Relaxed structures from a DFT study of these cases:
- a single Rh adatom on Si(111), with one CH3 on each top Si atom
- a 2-atom Rh cluster on Si(111), with one CH3 on each top Si atom
- a 3-atom Rh cluster on Si(111), with one CH3 on each top Si atom
- a 4-atom Rh cluster on Si(111), with one CH3 on each top Si atom
- a 5-atom Rh cluster on Si(111), with one CH3 on each top Si atom
- a 6-atom Rh cluster on Si(111), with one CH3 on each top Si atom

They can include metastable forms and reference structures, such as a clean host or a free molecule. Learned potentials proposed many of the starting structures, and made any amorphous part.

A slab (C9H36RhSi54, net moment 0.5 μB), relaxed in r2SCAN+rVV10 with the first 27 atoms held:
100
Lattice="11.531 0 0 -5.7655 9.9861 0 0 0 29.4" pbc="T T F"
H 1.919 1.111 2
H 5.762 1.111 2
H 9.606 1.111 2
H -0.003 4.44 2
H 3.841 4.44 2
H 7.684 4.44 2
H -1.925 7.769 2
H 1.919 7.769 2
H 5.762 7.769 2
Si 1.919 1.111 3.496
Si 5.762 1.111 3.496
Si 9.606 1.111 3.496
Si -0.003 4.44 3.496
Si 3.841 4.44 3.496
Si 7.684 4.44 3.496
Si -1.925 7.769 3.496
Si 1.919 7.769 3.496
Si 5.762 7.769 3.496
Si 3.841 0.002 4.28
Si 7.684 0.002 4.28
Si 11.528 0.002 4.28
Si 1.919 3.33 4.28
Si 5.762 3.33 4.28
Si 9.606 3.33 4.28
Si -0.003 6.659 4.28
Si 3.841 6.659 4.28
Si 7.684 6.659 4.28
Si 3.826 0.005 6.619
Si -1.924 3.333 6.625
Si 1.912 3.333 6.635
Si 5.751 3.34 6.619
Si -3.844 6.656 6.63
Si -0.007 6.655 6.625
Si 3.845 6.654 6.626
Si -5.762 9.984 6.626
Si 7.683 0.001 6.661
Si -0.01 2.213 7.417
Si 3.84 2.221 7.412
Si 7.672 2.248 7.402
Si -1.924 5.546 7.418
Si 5.769 5.549 7.423
Si 1.919 5.558 7.417
Si -3.843 8.87 7.423
Si -0.034 8.873 7.403
Si 3.868 8.862 7.418
Si 7.63 2.312 9.745
Si -0.111 8.883 9.745
Si -0.028 2.212 9.764
Si 3.83 2.23 9.757
Si -1.903 5.535 9.77
Si 5.782 5.514 9.777
Si 1.907 5.578 9.764
Si 3.996 8.788 9.766
Si -3.808 8.876 9.778
Rh 1.948 9.972 9.794
Si 9.679 1.048 10.65
Si 1.915 1.111 10.55
Si 5.716 1.143 10.641
Si 0.015 4.426 10.557
Si 3.833 4.447 10.551
Si 7.725 4.447 10.606
Si -1.911 7.726 10.605
Si 5.862 7.709 10.615
Si 1.99 7.74 10.65
C 1.933 1.1 12.455
C 9.709 1.132 12.549
C 5.679 1.155 12.545
C 0 4.425 12.461
C 3.844 4.447 12.456
C 7.696 4.433 12.506
C -1.911 7.732 12.506
C 5.818 7.743 12.514
C 1.942 7.666 12.552
H 1.308 0.295 12.845
H 2.946 0.951 12.83
H -0.638 3.627 12.843
H 4.855 4.29 12.837
H -0.376 5.372 12.85
H 3.481 5.398 12.848
H 5.197 0.254 12.931
H 6.702 1.169 12.929
H 1.558 2.042 12.858
H 5.147 2.019 12.945
H 9.173 2.017 12.899
H 7.085 3.606 12.871
H 3.209 3.654 12.854
H 1.004 4.274 12.861
H 8.701 4.321 12.914
H 7.272 5.36 12.896
H 1.476 6.754 12.926
H -2.522 6.918 12.898
H 5.192 6.939 12.905
H -0.897 7.609 12.892
H 6.819 7.633 12.933
H 1.389 8.526 12.937
H -2.309 8.672 12.892
H 5.41 8.693 12.866
H 9.202 0.258 12.963
H 10.723 1.174 12.95
H 2.954 7.721 12.96

A slab (C9H36RhSi54), relaxed in PBEsol with the first 27 atoms held:
100
Lattice="11.531 0 0 -5.7655 9.9861 0 0 0 29.4" pbc="T T F"
H 1.919 1.111 2
H 5.762 1.111 2
H 9.606 1.111 2
H -0.003 4.44 2
H 3.841 4.44 2
H 7.684 4.44 2
H -1.925 7.769 2
H 1.919 7.769 2
H 5.762 7.769 2
Si 1.919 1.111 3.496
Si 5.762 1.111 3.496
Si 9.606 1.111 3.496
Si -0.003 4.44 3.496
Si 3.841 4.44 3.496
Si 7.684 4.44 3.496
Si -1.925 7.769 3.496
Si 1.919 7.769 3.496
Si 5.762 7.769 3.496
Si 3.841 0.002 4.28
Si 7.684 0.002 4.28
Si 11.528 0.002 4.28
Si 1.919 3.33 4.28
Si 5.762 3.33 4.28
Si 9.606 3.33 4.28
Si -0.003 6.659 4.28
Si 3.841 6.659 4.28
Si 7.684 6.659 4.28
Si 0.003 0.003 6.621
Si 3.831 0.004 6.619
Si -1.919 3.336 6.62
Si 1.918 3.331 6.632
Si 5.755 3.339 6.619
Si -0.006 6.65 6.619
Si 3.842 6.654 6.621
Si 7.685 6.659 6.627
Si 7.681 0.004 6.663
Si -0.007 2.217 7.413
Si 3.844 2.219 7.411
Si 7.682 2.254 7.398
Si -1.927 5.55 7.414
Si 1.919 5.555 7.413
Si 5.764 5.553 7.415
Si -3.848 8.875 7.415
Si -0.032 8.862 7.399
Si 3.864 8.866 7.406
Rh 1.932 9.98 9.626
Si 7.688 2.34 9.736
Si -0.104 8.815 9.736
Si 3.961 8.81 9.743
Si -0.019 2.203 9.759
Si 3.866 2.208 9.757
Si -1.909 5.54 9.766
Si 5.757 5.538 9.766
Si 1.923 5.572 9.759
Si -3.84 8.888 9.766
Si 1.925 1.121 10.548
Si 0.011 4.43 10.548
Si 3.833 4.433 10.547
Si 5.766 1.115 10.608
Si 9.619 1.102 10.617
Si 7.689 4.484 10.6
Si -1.961 7.742 10.6
Si 5.816 7.737 10.602
Si 1.921 7.762 10.617
C 1.936 1.111 12.452
C 5.729 1.137 12.511
C 9.657 1.132 12.52
C -0.005 4.427 12.452
C 3.836 4.445 12.451
C 7.677 4.456 12.499
C -1.931 7.749 12.499
C 1.915 7.715 12.52
C 5.791 7.765 12.501
H 1.283 0.315 12.843
H 2.954 0.939 12.834
H -0.671 3.637 12.834
H 4.848 4.258 12.843
H -0.36 5.394 12.842
H 3.494 5.42 12.835
H 5.231 0.236 12.904
H 9.136 0.247 12.919
H 10.689 1.136 12.906
H 6.757 1.15 12.905
H 5.194 2.018 12.897
H 9.145 2.027 12.908
H 1.578 2.072 12.853
H 7.036 3.639 12.866
H 3.167 3.667 12.851
H 1.004 4.248 12.854
H 8.693 4.303 12.896
H 7.288 5.403 12.903
H 1.404 6.817 12.902
H -2.566 6.945 12.904
H 5.144 6.966 12.896
H -0.905 7.592 12.867
H 6.803 7.623 12.911
H 2.944 7.716 12.917
H 1.403 8.606 12.915
H -2.297 8.709 12.894
H 5.407 8.731 12.864

A slab (C9H36RhSi54, net moment 0.5 μB), relaxed in rev-vdW-DF2 with the first 27 atoms held:
100
Lattice="11.531 0 0 -5.7655 9.9861 0 0 0 29.4" pbc="T T F"
H 1.919 1.111 2
H 5.762 1.111 2
H 9.606 1.111 2
H -0.003 4.44 2
H 3.841 4.44 2
H 7.684 4.44 2
H -1.925 7.769 2
H 1.919 7.769 2
H 5.762 7.769 2
Si 1.919 1.111 3.496
Si 5.762 1.111 3.496
Si 9.606 1.111 3.496
Si -0.003 4.44 3.496
Si 3.841 4.44 3.496
Si 7.684 4.44 3.496
Si -1.925 7.769 3.496
Si 1.919 7.769 3.496
Si 5.762 7.769 3.496
Si 3.841 0.002 4.28
Si 7.684 0.002 4.28
Si 11.528 0.002 4.28
Si 1.919 3.33 4.28
Si 5.762 3.33 4.28
Si 9.606 3.33 4.28
Si -0.003 6.659 4.28
Si 3.841 6.659 4.28
Si 7.684 6.659 4.28
Si 3.827 0.005 6.627
Si -1.923 3.333 6.633
Si 1.914 3.333 6.644
Si 5.753 3.341 6.626
Si -3.842 6.656 6.639
Si -0.006 6.654 6.633
Si 3.847 6.654 6.634
Si -5.761 9.984 6.633
Si 7.684 0.001 6.673
Si -0.009 2.213 7.433
Si 3.843 2.22 7.428
Si 7.674 2.249 7.419
Si -1.922 5.546 7.435
Si 5.77 5.55 7.439
Si 1.921 5.558 7.433
Si -3.843 8.87 7.439
Si -0.034 8.871 7.419
Si 3.87 8.862 7.433
Si -0.024 2.21 9.788
Si 3.835 2.227 9.781
Si 7.635 2.322 9.768
Si -1.9 5.533 9.795
Si 5.781 5.515 9.802
Si 1.912 5.576 9.788
Si 4.002 8.782 9.788
Si -3.81 8.878 9.802
Si -0.117 8.873 9.769
Rh 1.95 9.971 9.81
Si 1.919 1.112 10.583
Si 0.019 4.424 10.587
Si 3.836 4.443 10.582
Si 7.724 4.455 10.642
Si -1.92 7.724 10.64
Si 5.865 7.708 10.649
Si 5.72 1.142 10.674
Si 9.681 1.052 10.682
Si 1.985 7.736 10.685
C 1.934 1.1 12.498
C 0.004 4.425 12.502
C 3.849 4.444 12.498
C 9.705 1.129 12.592
C 5.69 1.151 12.588
C 7.698 4.436 12.551
C -1.91 7.734 12.551
C 1.943 7.672 12.596
C 5.818 7.743 12.558
H 1.305 0.29 12.891
H 2.955 0.951 12.878
H 1.557 2.049 12.904
H 9.158 2.015 12.947
H -0.64 3.623 12.888
H 3.207 3.646 12.897
H 7.084 3.601 12.919
H 1.015 4.272 12.904
H 4.866 4.282 12.881
H -0.372 5.381 12.891
H 3.485 5.402 12.893
H 7.274 5.368 12.949
H -0.886 7.613 12.933
H -2.311 8.68 12.94
H 5.405 8.697 12.914
H 5.215 0.237 12.975
H 9.199 0.243 13.005
H 6.72 1.175 12.971
H 10.725 1.174 12.999
H 5.145 2.015 12.994
H 8.712 4.321 12.96
H 1.48 6.752 12.979
H -2.52 6.913 12.95
H 5.192 6.93 12.951
H 6.827 7.633 12.98
H 2.963 7.736 13.006
H 1.38 8.535 12.981

A slab (C9H36Rh2Si54, net moment 4 μB), relaxed in r2SCAN+rVV10 with the first 27 atoms held:
101
Lattice="11.531 0 0 -5.7655 9.9861 0 0 0 29.4" pbc="T T F"
H 1.919 1.111 2
H 5.762 1.111 2
H 9.606 1.111 2
H -0.003 4.44 2
H 3.841 4.44 2
H 7.684 4.44 2
H -1.925 7.769 2
H 1.919 7.769 2
H 5.762 7.769 2
Si 1.919 1.111 3.496
Si 5.762 1.111 3.496
Si 9.606 1.111 3.496
Si -0.003 4.44 3.496
Si 3.841 4.44 3.496
Si 7.684 4.44 3.496
Si -1.925 7.769 3.496
Si 1.919 7.769 3.496
Si 5.762 7.769 3.496
Si 3.841 0.002 4.28
Si 7.684 0.002 4.28
Si 11.528 0.002 4.28
Si 1.919 3.33 4.28
Si 5.762 3.33 4.28
Si 9.606 3.33 4.28
Si -0.003 6.659 4.28
Si 3.841 6.659 4.28
Si 7.684 6.659 4.28
Si 3.837 0.003 6.633
Si 7.681 0.003 6.635
Si 11.525 0.002 6.633
Si 1.918 3.337 6.628
Si 5.762 3.333 6.634
Si 9.601 3.332 6.634
Si -0.006 6.659 6.632
Si 3.839 6.659 6.633
Si 7.682 6.66 6.633
Si -0.004 2.226 7.413
Si 3.834 2.226 7.417
Si 7.678 2.222 7.434
Si -1.93 5.552 7.426
Si 1.914 5.554 7.426
Si 5.758 5.553 7.427
Si -3.852 8.88 7.425
Si -0.009 8.879 7.421
Si 3.835 8.879 7.424
Si 0.007 2.238 9.761
Si 3.829 2.234 9.768
Si 7.679 2.229 9.794
Si -1.93 5.554 9.778
Si 1.915 5.558 9.78
Si 5.761 5.554 9.781
Si -3.853 8.882 9.778
Si -0.012 8.872 9.773
Si 3.834 8.874 9.777
Si 5.74 1.11 10.549
Si 9.62 1.118 10.536
Si 1.913 1.116 10.57
Si -0.009 4.45 10.576
Si 3.835 4.45 10.577
Si 7.68 4.451 10.587
Si -1.936 7.772 10.579
Si 1.908 7.776 10.585
Si 5.755 7.774 10.579
C 1.907 1.118 12.477
C 5.64 1.087 12.463
C 9.684 1.123 12.451
C -0.018 4.433 12.48
C 3.827 4.451 12.482
C 7.672 4.459 12.489
C -1.948 7.763 12.483
C 1.879 7.761 12.485
C 5.744 7.779 12.485
H 10.312 0.297 12.798
H 4.603 0.992 12.785
H 8.632 0.974 12.793
H 6.064 2.054 12.822
H 10.071 2.072 12.823
H 6.223 0.246 12.863
H 2.496 0.287 12.87
H 0.894 1.021 12.868
H 2.328 2.046 12.869
H 0.599 3.62 12.867
H 8.258 3.635 12.904
H 4.459 3.656 12.882
H -1.03 4.301 12.869
H 2.817 4.308 12.871
H 6.658 4.353 12.879
H 0.374 5.369 12.88
H 4.203 5.399 12.87
H 8.083 5.393 12.879
H -1.356 6.933 12.874
H 6.331 6.949 12.882
H 2.523 6.973 12.88
H 0.869 7.581 12.856
H -2.964 7.657 12.866
H 4.727 7.687 12.873
H -1.532 8.687 12.888
H 2.215 8.711 12.917
H 6.17 8.705 12.876
Rh 8.675 0.709 14.777
Rh 6.576 1.585 14.783

A slab (C9H36Rh2Si54, net moment 4 μB), relaxed in r2SCAN+rVV10 with the first 27 atoms held:
101
Lattice="11.531 0 0 -5.7655 9.9861 0 0 0 29.4" pbc="T T F"
H 1.919 1.111 2
H 5.762 1.111 2
H 9.606 1.111 2
H -0.003 4.44 2
H 3.841 4.44 2
H 7.684 4.44 2
H -1.925 7.769 2
H 1.919 7.769 2
H 5.762 7.769 2
Si 1.919 1.111 3.496
Si 5.762 1.111 3.496
Si 9.606 1.111 3.496
Si -0.003 4.44 3.496
Si 3.841 4.44 3.496
Si 7.684 4.44 3.496
Si -1.925 7.769 3.496
Si 1.919 7.769 3.496
Si 5.762 7.769 3.496
Si 3.841 0.002 4.28
Si 7.684 0.002 4.28
Si 11.528 0.002 4.28
Si 1.919 3.33 4.28
Si 5.762 3.33 4.28
Si 9.606 3.33 4.28
Si -0.003 6.659 4.28
Si 3.841 6.659 4.28
Si 7.684 6.659 4.28
Si 3.837 0.004 6.633
Si 7.682 0.005 6.634
Si 11.524 0.004 6.633
Si 1.914 3.332 6.633
Si 5.759 3.333 6.635
Si 9.603 3.329 6.634
Si -0.002 6.656 6.628
Si 3.837 6.662 6.632
Si 7.682 6.662 6.633
Si -0.008 2.223 7.428
Si 3.834 2.225 7.425
Si 7.678 2.225 7.434
Si -1.927 5.552 7.417
Si 1.916 5.551 7.426
Si 5.756 5.554 7.422
Si -3.852 8.882 7.425
Si -0.008 8.876 7.411
Si 3.835 8.882 7.426
Si -0.011 2.224 9.782
Si 3.828 2.231 9.778
Si 7.681 2.225 9.793
Si -1.919 5.557 9.767
Si 1.917 5.552 9.779
Si 5.75 5.563 9.774
Si -3.854 8.885 9.779
Si -0.006 8.863 9.759
Si 3.834 8.885 9.779
Si 5.744 1.097 10.534
Si 7.679 4.462 10.548
Si 1.909 1.117 10.58
Si 9.6 1.114 10.588
Si -0.007 4.444 10.577
Si 3.836 4.448 10.585
Si -1.935 7.774 10.569
Si 1.914 7.772 10.576
Si 5.753 7.779 10.579
C 5.71 1.024 12.448
C 1.914 1.114 12.486
C 9.605 1.11 12.491
C -0.002 4.442 12.481
C 3.828 4.475 12.485
C 7.709 4.546 12.463
C -1.938 7.763 12.476
C 1.895 7.78 12.48
C 5.741 7.785 12.484
H 6.363 0.235 12.818
H 4.684 0.857 12.788
H 6.071 2.022 12.795
H 8.368 3.723 12.815
H 8.105 5.507 12.79
H 2.491 0.272 12.874
H 10.188 0.273 12.88
H 0.9 1.032 12.882
H 8.596 1.038 12.904
H 2.354 2.033 12.879
H 10.041 2.031 12.883
H 0.637 3.645 12.866
H 4.475 3.705 12.92
H -1.005 4.284 12.883
H 2.821 4.317 12.876
H 6.692 4.417 12.864
H 0.372 5.389 12.873
H 4.182 5.437 12.86
H -1.35 6.93 12.864
H 2.505 6.969 12.88
H 6.337 6.965 12.889
H -2.954 7.669 12.864
H 0.881 7.656 12.863
H 4.726 7.68 12.869
H -1.515 8.685 12.877
H 2.29 8.719 12.873
H 6.15 8.72 12.872
Rh 5.818 2.115 14.772
Rh 7.623 3.498 14.78

A slab (C9H36Rh2Si54, net moment 2 μB), relaxed in r2SCAN+rVV10 with the first 27 atoms held:
101
Lattice="11.531 0 0 -5.7655 9.9861 0 0 0 29.4" pbc="T T F"
H 1.919 1.111 2
H 5.762 1.111 2
H 9.606 1.111 2
H -0.003 4.44 2
H 3.841 4.44 2
H 7.684 4.44 2
H -1.925 7.769 2
H 1.919 7.769 2
H 5.762 7.769 2
Si 1.919 1.111 3.496
Si 5.762 1.111 3.496
Si 9.606 1.111 3.496
Si -0.003 4.44 3.496
Si 3.841 4.44 3.496
Si 7.684 4.44 3.496
Si -1.925 7.769 3.496
Si 1.919 7.769 3.496
Si 5.762 7.769 3.496
Si 3.841 0.002 4.28
Si 7.684 0.002 4.28
Si 11.528 0.002 4.28
Si 1.919 3.33 4.28
Si 5.762 3.33 4.28
Si 9.606 3.33 4.28
Si -0.003 6.659 4.28
Si 3.841 6.659 4.28
Si 7.684 6.659 4.28
Si -0.007 0.011 6.634
Si 3.838 0.001 6.633
Si 7.68 0.003 6.627
Si -1.919 3.332 6.633
Si 1.927 3.333 6.641
Si 5.762 3.339 6.627
Si -0.004 6.657 6.631
Si 3.84 6.658 6.629
Si 7.681 6.666 6.637
Si 0.006 2.232 7.449
Si 3.848 2.219 7.423
Si 7.681 2.228 7.403
Si -1.928 5.551 7.423
Si 1.916 5.552 7.426
Si 5.758 5.555 7.43
Si -3.857 8.891 7.429
Si -0.006 8.877 7.415
Si 3.835 8.879 7.406
Si 7.649 2.232 9.744
Si 3.818 8.848 9.748
Si -0.161 2.157 9.783
Si 3.877 2.228 9.772
Si -1.945 5.55 9.774
Si 1.928 5.567 9.778
Si 5.754 5.554 9.785
Si -3.874 8.884 9.782
Si -0.011 8.874 9.761
Si 9.489 1.05 10.542
Si 5.775 1.105 10.555
Si 3.834 4.436 10.584
Si 7.672 4.441 10.575
Si -1.942 7.778 10.557
Si 1.91 7.768 10.562
Si 5.74 7.777 10.581
Si 2.07 1.06 10.683
Si 0 4.587 10.667
Rh 0.802 2.669 11.726
C 9.406 1.046 12.437
C 5.878 1.066 12.456
C 3.845 4.384 12.489
C 7.662 4.493 12.477
C -1.915 7.848 12.457
C 1.952 7.756 12.47
C 5.701 7.8 12.481
C 2.214 0.942 12.617
C -0.103 4.817 12.594
H 6.5 0.228 12.774
H 10.226 0.368 12.846
H 8.462 0.667 12.823
H 9.482 2.123 12.797
H 4.503 3.587 12.842
H 7.906 5.499 12.822
H 2.451 6.856 12.835
H 4.712 7.522 12.847
H -1.664 8.855 12.79
H 4.901 0.928 12.915
H 6.317 1.983 12.853
H 8.394 3.809 12.911
H 2.84 4.176 12.868
H 6.678 4.237 12.873
H -1.13 5.051 12.871
H 4.193 5.325 12.92
H 6.423 7.101 12.905
H -1.173 7.166 12.869
H -2.886 7.588 12.883
H 0.946 7.78 12.892
H 2.499 8.615 12.857
H 5.92 8.8 12.866
H -3.642 9.889 12.926
H 3.112 1.383 13.04
H 0.572 5.588 12.959
H 1.311 1.388 13.248
H 0.102 3.892 13.237
Rh -0.5 1.777 13.822

A slab (C9H36Rh2Si54, net moment 4 μB), relaxed in r2SCAN+rVV10 with the first 27 atoms held:
101
Lattice="11.531 0 0 -5.7655 9.9861 0 0 0 29.4" pbc="T T F"
H 1.919 1.111 2
H 5.762 1.111 2
H 9.606 1.111 2
H -0.003 4.44 2
H 3.841 4.44 2
H 7.684 4.44 2
H -1.925 7.769 2
H 1.919 7.769 2
H 5.762 7.769 2
Si 1.919 1.111 3.496
Si 5.762 1.111 3.496
Si 9.606 1.111 3.496
Si -0.003 4.44 3.496
Si 3.841 4.44 3.496
Si 7.684 4.44 3.496
Si -1.925 7.769 3.496
Si 1.919 7.769 3.496
Si 5.762 7.769 3.496
Si 3.841 0.002 4.28
Si 7.684 0.002 4.28
Si 11.528 0.002 4.28
Si 1.919 3.33 4.28
Si 5.762 3.33 4.28
Si 9.606 3.33 4.28
Si -0.003 6.659 4.28
Si 3.841 6.659 4.28
Si 7.684 6.659 4.28
Si 3.837 0.002 6.631
Si 11.526 0.001 6.63
Si 1.917 3.331 6.63
Si 5.761 3.331 6.633
Si 9.605 3.328 6.629
Si -0.004 6.664 6.624
Si 3.843 6.659 6.632
Si 7.681 6.659 6.632
Si 1.916 9.985 6.628
Si -0.004 2.22 7.413
Si 3.838 2.221 7.414
Si 7.682 2.217 7.409
Si 5.762 5.548 7.428
Si -1.923 5.551 7.399
Si 1.915 5.553 7.402
Si -3.85 8.879 7.416
Si -0.008 8.88 7.414
Si 3.838 8.878 7.413
Si -1.912 5.559 9.745
Si 1.909 5.562 9.75
Si -0.004 2.221 9.765
Si 3.839 2.216 9.766
Si 7.685 2.208 9.759
Si 5.765 5.555 9.789
Si -3.852 8.879 9.768
Si -0.007 8.882 9.766
Si 3.84 8.878 9.763
Si -0.002 4.441 10.547
Si 3.823 4.443 10.529
Si 7.706 4.433 10.515
Si 1.916 1.112 10.559
Si 5.76 1.113 10.562
Si 9.608 1.109 10.557
Si -1.93 7.77 10.554
Si 1.915 7.776 10.555
Si 5.758 7.778 10.57
C 7.809 4.382 12.427
C 3.719 4.484 12.443
C 1.911 1.112 12.465
C 5.739 1.093 12.463
C 9.608 1.108 12.463
C 0.004 4.448 12.455
C -1.951 7.742 12.46
C 1.896 7.788 12.46
C 5.731 7.8 12.471
H 4.727 0.91 12.831
H 0.596 3.619 12.846
H 4.327 3.623 12.826
H 8.475 3.585 12.754
H 6.786 4.173 12.814
H 2.682 4.383 12.766
H 0.423 5.377 12.845
H 4.121 5.439 12.809
H 8.178 5.355 12.785
H -1.339 6.926 12.849
H -2.969 7.609 12.835
H 0.878 7.672 12.837
H 4.708 7.737 12.847
H 2.289 8.729 12.847
H 2.507 0.287 12.859
H 6.382 0.303 12.856
H 10.178 0.263 12.852
H 0.896 1.005 12.851
H 8.592 1.038 12.856
H 2.326 2.041 12.862
H 6.067 2.041 12.898
H 10.057 2.021 12.858
H -1.007 4.346 12.851
H 2.501 6.981 12.875
H 6.276 6.952 12.908
H -1.563 8.675 12.873
H 6.174 8.717 12.864
Rh 4.761 4.195 14.701
Rh 6.869 5.052 14.659

A slab (C9H36Rh2Si54, net moment 4 μB), relaxed in r2SCAN+rVV10 with the first 27 atoms held:
101
Lattice="11.531 0 0 -5.7655 9.9861 0 0 0 29.4" pbc="T T F"
H 1.919 1.111 2
H 5.762 1.111 2
H 9.606 1.111 2
H -0.003 4.44 2
H 3.841 4.44 2
H 7.684 4.44 2
H -1.925 7.769 2
H 1.919 7.769 2
H 5.762 7.769 2
Si 1.919 1.111 3.496
Si 5.762 1.111 3.496
Si 9.606 1.111 3.496
Si -0.003 4.44 3.496
Si 3.841 4.44 3.496
Si 7.684 4.44 3.496
Si -1.925 7.769 3.496
Si 1.919 7.769 3.496
Si 5.762 7.769 3.496
Si 3.841 0.002 4.28
Si 7.684 0.002 4.28
Si 11.528 0.002 4.28
Si 1.919 3.33 4.28
Si 5.762 3.33 4.28
Si 9.606 3.33 4.28
Si -0.003 6.659 4.28
Si 3.841 6.659 4.28
Si 7.684 6.659 4.28
Si 3.84 0.001 6.626
Si 7.684 0.001 6.629
Si 11.529 0 6.627
Si 1.921 3.335 6.621
Si 5.765 3.331 6.628
Si 9.604 3.329 6.628
Si -0.003 6.657 6.626
Si 3.842 6.657 6.627
Si 7.685 6.658 6.627
Si 0.002 2.223 7.397
Si 3.84 2.223 7.402
Si 7.684 2.218 7.423
Si -1.924 5.548 7.412
Si 5.764 5.55 7.414
Si 1.92 5.551 7.413
Si -3.846 8.877 7.412
Si -0.004 8.875 7.408
Si 3.841 8.876 7.411
Si 0.015 2.231 9.74
Si 3.836 2.228 9.747
Si 7.687 2.222 9.779
Si -1.922 5.547 9.76
Si 5.769 5.547 9.763
Si 1.923 5.553 9.761
Si -3.844 8.875 9.76
Si -0.003 8.867 9.755
Si 3.843 8.868 9.76
Si 1.923 1.109 10.545
Si 5.749 1.103 10.524
Si 9.632 1.109 10.512
Si 0.001 4.442 10.551
Si 3.844 4.442 10.552
Si 7.69 4.443 10.565
Si -1.925 7.764 10.555
Si 1.919 7.769 10.56
Si 5.767 7.766 10.556
C 5.641 1.077 12.438
C 9.711 1.122 12.427
C 1.923 1.114 12.452
C -0.002 4.427 12.456
C 3.841 4.449 12.458
C 7.688 4.457 12.467
C -1.933 7.755 12.46
C 1.891 7.752 12.46
C 5.758 7.775 12.462
H 6.223 0.235 12.839
H 2.505 0.279 12.846
H 10.342 0.297 12.771
H 0.91 1.026 12.846
H 4.602 0.978 12.753
H 8.655 0.972 12.769
H 2.352 2.039 12.843
H 6.061 2.048 12.801
H 10.099 2.072 12.793
H 0.611 3.611 12.842
H -1.013 4.302 12.847
H 2.832 4.31 12.849
H 4.222 5.396 12.843
H -2.95 7.649 12.842
H 0.879 7.577 12.831
H 4.741 7.696 12.85
H 8.268 3.629 12.883
H 4.471 3.652 12.859
H 6.674 4.359 12.859
H 0.398 5.361 12.854
H 8.107 5.388 12.853
H -1.343 6.925 12.85
H 6.336 6.94 12.862
H 2.53 6.96 12.856
H -1.517 8.678 12.866
H 2.231 8.7 12.896
H 6.196 8.697 12.851
Rh 8.684 0.679 14.711
Rh 6.588 1.567 14.721

A slab (C9H36Rh2Si54), relaxed in r2SCAN+rVV10 with the first 27 atoms held:
101
Lattice="11.531 0 0 -5.7655 9.9861 0 0 0 29.4" pbc="T T F"
H 1.919 1.111 2
H 5.762 1.111 2
H 9.606 1.111 2
H -0.003 4.44 2
H 3.841 4.44 2
H 7.684 4.44 2
H -1.925 7.769 2
H 1.919 7.769 2
H 5.762 7.769 2
Si 1.919 1.111 3.496
Si 5.762 1.111 3.496
Si 9.606 1.111 3.496
Si -0.003 4.44 3.496
Si 3.841 4.44 3.496
Si 7.684 4.44 3.496
Si -1.925 7.769 3.496
Si 1.919 7.769 3.496
Si 5.762 7.769 3.496
Si 3.841 0.002 4.28
Si 7.684 0.002 4.28
Si 11.528 0.002 4.28
Si 1.919 3.33 4.28
Si 5.762 3.33 4.28
Si 9.606 3.33 4.28
Si -0.003 6.659 4.28
Si 3.841 6.659 4.28
Si 7.684 6.659 4.28
Si 5.786 3.341 6.613
Si 9.597 3.325 6.622
Si -3.846 6.669 6.636
Si -0.011 6.659 6.618
Si 3.852 6.659 6.619
Si -1.927 9.985 6.628
Si 1.91 9.979 6.631
Si 5.746 9.977 6.644
Si 1.908 3.316 6.662
Si 3.883 2.222 7.379
Si 7.686 2.208 7.42
Si -1.923 5.543 7.405
Si 1.922 5.562 7.373
Si 5.767 5.552 7.422
Si -3.85 8.892 7.435
Si -0.011 8.87 7.41
Si 3.819 8.866 7.429
Si -0.051 2.195 7.46
Si 4.093 2.276 9.699
Rh 2.011 3.21 9.715
Si -1.905 5.558 9.747
Si 1.964 5.571 9.708
Si 7.679 2.221 9.776
Si -0.177 2.317 9.806
Si 5.795 5.577 9.772
Si -0.016 8.82 9.758
Si 3.782 8.76 9.784
Si -3.837 8.915 9.788
Si 5.802 1.018 10.596
Si 7.709 4.447 10.554
Si -0.018 4.468 10.614
Si 3.935 4.455 10.634
Si 1.864 7.684 10.581
Si -1.952 7.753 10.55
Si 5.772 7.791 10.574
Si 1.924 1.077 10.714
Si 9.326 0.868 10.759
Rh -0.179 1.127 11.698
C 5.767 1.015 12.493
C 3.944 4.434 12.538
C -0.026 4.48 12.514
C 7.703 4.458 12.456
C 1.793 7.576 12.475
C -1.951 7.705 12.458
C 5.689 7.766 12.478
C 2.137 0.97 12.619
C 9.139 0.919 12.689
H 6.732 4.149 12.847
H 7.919 5.457 12.837
H 2.394 6.741 12.838
H -1.455 6.805 12.823
H 0.763 7.423 12.797
H 4.677 7.516 12.804
H -2.974 7.701 12.841
H 6.441 0.255 12.889
H 4.762 0.797 12.853
H 6.071 1.981 12.898
H 4.416 3.52 12.903
H 0.642 3.692 12.868
H 8.463 3.783 12.852
H -1.026 4.267 12.898
H 2.92 4.447 12.914
H 0.306 5.428 12.934
H 6.374 7.036 12.913
H -1.437 8.569 12.882
H 5.931 8.753 12.885
H 2.574 0.031 12.96
H 8.405 1.664 12.992
H 2.7 1.819 13.009
H 4.482 5.283 12.963
H 2.148 8.483 12.957
H 3.134 9.951 13.147
H 1.154 1.039 13.186
H 10.079 1.262 13.223
